Relaxed crystal structures

SmHf2N3 (P-3m1), relaxed in r2SCAN:
{"group": "P-3m1", "cell": {"a": 3.272, "c": 8.307}, "sites": [["Sm", "1a", 0, 0, 0], ["Hf", "2d", "1/3", "2/3", 0.3383], ["N", "1b", 0, 0, 0.5], ["N", "2d", "1/3", "2/3", 0.7976]]}

SmHf2N3 (I4/mmm), relaxed in r2SCAN:
{"group": "I4/mmm", "cell": {"a": 3.338, "c": 13.953}, "sites": [["Sm", "2a", 0, 0, 0], ["Hf", "4e", 0, 0, 0.3335], ["N", "2b", 0, 0, 0.5], ["N", "4e", 0, 0, 0.1765]]}
